Relaxed structures: AlN/In0.0625Ga0.9375N on GaN(0001)

Each layer is strained to the substrate's lattice, and an alloy is one quasirandom cell.

A superlattice of the two layers (Al24Ga22In2N48), relaxed in r2SCAN:
96
Lattice="6.364 0 0 -3.182 5.5114 0 0 0 30.3854" pbc="T T T"
N 3.182 3.674 0.631
N 1.602 0.912 0.661
N 4.762 0.912 0.662
N 0 3.687 0.662
Al 0 1.837 1.183
Al 3.182 1.839 1.206
Al -1.593 4.592 1.206
Al 1.593 4.592 1.206
N 0 1.837 3.078
N 3.182 1.841 3.092
N -1.594 4.591 3.092
N 1.594 4.591 3.092
Al 1.589 0.92 3.643
Al 4.775 0.92 3.643
Al 0 3.672 3.643
Al 3.182 3.674 3.654
N 1.59 0.919 5.53
N 4.774 0.919 5.53
N 0 3.674 5.53
N 3.182 3.674 5.538
Al 0 1.837 6.09
Al 3.182 1.836 6.09
Al -1.59 4.594 6.09
Al 1.59 4.594 6.09
N 0 1.837 7.976
N 3.182 1.835 7.976
N -1.589 4.594 7.976
N 1.589 4.594 7.976
Al 1.59 0.919 8.536
Al 4.774 0.919 8.536
Al 0 3.673 8.536
Al 3.182 3.674 8.527
N 1.589 0.92 10.424
N 4.775 0.92 10.424
N 0 3.672 10.424
N 3.182 3.674 10.41
Al 0 1.837 10.993
Al 3.182 1.842 10.974
Al -1.596 4.59 10.974
Al 1.595 4.59 10.974
N 0 1.837 12.891
N 3.182 1.846 12.858
N -1.599 4.588 12.858
N 1.598 4.589 12.858
Al 1.607 0.909 13.416
Al 4.756 0.909 13.417
Al 0 3.693 13.416
Al 3.182 3.674 13.438
N 1.683 0.865 15.29
N 4.68 0.865 15.29
N 3.181 3.674 15.348
N 0 3.781 15.29
In 0 1.837 16.021
Ga 3.182 1.828 15.983
Ga -1.583 4.598 15.983
Ga 1.583 4.598 15.983
N 3.182 1.833 17.967
N -1.588 4.595 17.967
N 1.588 4.595 17.966
N 0 1.837 18.142
Ga 1.607 0.909 18.647
Ga 4.757 0.909 18.647
Ga 0 3.693 18.647
Ga 3.182 3.674 18.594
N 1.599 0.914 20.606
N 4.765 0.914 20.606
N 0 3.683 20.606
N 3.182 3.674 20.562
Ga 0 1.837 21.212
Ga 3.182 1.847 21.219
Ga -1.599 4.588 21.219
Ga 1.599 4.588 21.219
N 0 1.837 23.194
N 3.182 1.85 23.175
N -1.602 4.587 23.175
N 1.602 4.587 23.175
Ga 1.604 0.911 23.794
Ga 4.76 0.911 23.795
Ga 0 3.69 23.795
Ga 3.182 3.674 23.829
N 1.684 0.865 25.739
N 4.68 0.865 25.739
N 0 3.781 25.74
N 3.182 3.674 25.806
Ga 3.182 1.828 26.427
Ga -1.583 4.597 26.427
Ga 1.583 4.598 26.427
In 0 1.837 26.465
N 3.182 1.834 28.407
N -1.588 4.594 28.407
N 1.588 4.594 28.407
N 0 1.837 28.587
Ga 3.182 3.674 29.041
Ga 1.61 0.908 29.087
Ga 4.755 0.908 29.087
Ga 0 3.696 29.088

A superlattice of the two layers (Al24Ga23InN48), relaxed in r2SCAN:
96
Lattice="6.364 0 0 -3.182 5.5114 0 0 0 30.3854" pbc="T T T"
N 0 1.837 0.632
N 3.182 1.84 0.645
N -1.594 4.591 0.645
N 1.594 4.591 0.645
Al 1.589 0.92 1.193
Al 4.775 0.92 1.193
Al 0 3.672 1.193
Al 3.182 3.674 1.202
N 1.591 0.919 3.086
N 4.773 0.919 3.086
N 0 3.674 3.086
N 3.182 3.674 3.092
Al 0 1.837 3.649
Al 3.182 1.836 3.65
Al -1.59 4.593 3.65
Al 1.59 4.593 3.65
N 0 1.837 5.54
N 3.182 1.837 5.541
N -1.591 4.593 5.541
N 1.591 4.593 5.541
Al 1.591 0.919 6.103
Al 4.773 0.919 6.103
Al 0 3.674 6.103
Al 3.182 3.674 6.104
N 1.591 0.918 7.994
N 4.773 0.918 7.994
N 0 3.674 7.994
N 3.182 3.674 7.996
Al 0 1.837 8.556
Al 3.182 1.837 8.558
Al -1.591 4.593 8.558
Al 1.591 4.593 8.558
N 0 1.837 10.447
N 3.182 1.837 10.449
N -1.591 4.593 10.449
N 1.591 4.593 10.449
Al 1.591 0.919 11.01
Al 4.773 0.919 11.01
Al 0 3.674 11.01
Al 3.182 3.674 11.012
N 1.59 0.919 12.902
N 4.774 0.919 12.902
N 0 3.673 12.902
N 3.182 3.674 12.903
Al 0 1.837 13.461
Al 3.182 1.837 13.464
Al -1.591 4.593 13.464
Al 1.591 4.593 13.464
N 0 1.837 15.355
N 3.182 1.836 15.356
N -1.59 4.593 15.356
N 1.59 4.593 15.356
Ga 1.589 0.92 15.994
Ga 4.775 0.92 15.994
Ga 0 3.672 15.994
Ga 3.182 3.674 15.989
N 3.182 3.674 17.946
N 1.589 0.92 17.96
N 4.775 0.92 17.96
N 0 3.672 17.96
Ga 0 1.837 18.596
Ga 3.182 1.842 18.578
Ga -1.595 4.591 18.578
Ga 1.595 4.591 18.578
N 3.182 1.846 20.538
N -1.599 4.588 20.538
N 1.599 4.588 20.538
N 0 1.837 20.573
Ga 1.606 0.91 21.166
Ga 4.758 0.91 21.166
Ga 0 3.692 21.166
Ga 3.182 3.674 21.192
N 1.685 0.864 23.114
N 4.679 0.864 23.114
N 0 3.783 23.114
N 3.182 3.674 23.178
In 0 1.837 23.841
Ga 3.182 1.829 23.805
Ga -1.583 4.597 23.805
Ga 1.584 4.597 23.805
N 3.182 1.834 25.792
N -1.588 4.594 25.792
N 1.589 4.594 25.792
N 0 1.837 25.967
Ga 3.182 3.674 26.429
Ga 1.609 0.908 26.474
Ga 4.755 0.908 26.474
Ga 0 3.695 26.474
N 1.601 0.913 28.435
N 4.763 0.913 28.435
N 0 3.686 28.435
N 3.182 3.674 28.406
Ga 0 1.837 29.04
Ga 3.182 1.841 29.063
Ga -1.595 4.591 29.063
Ga 1.595 4.591 29.063
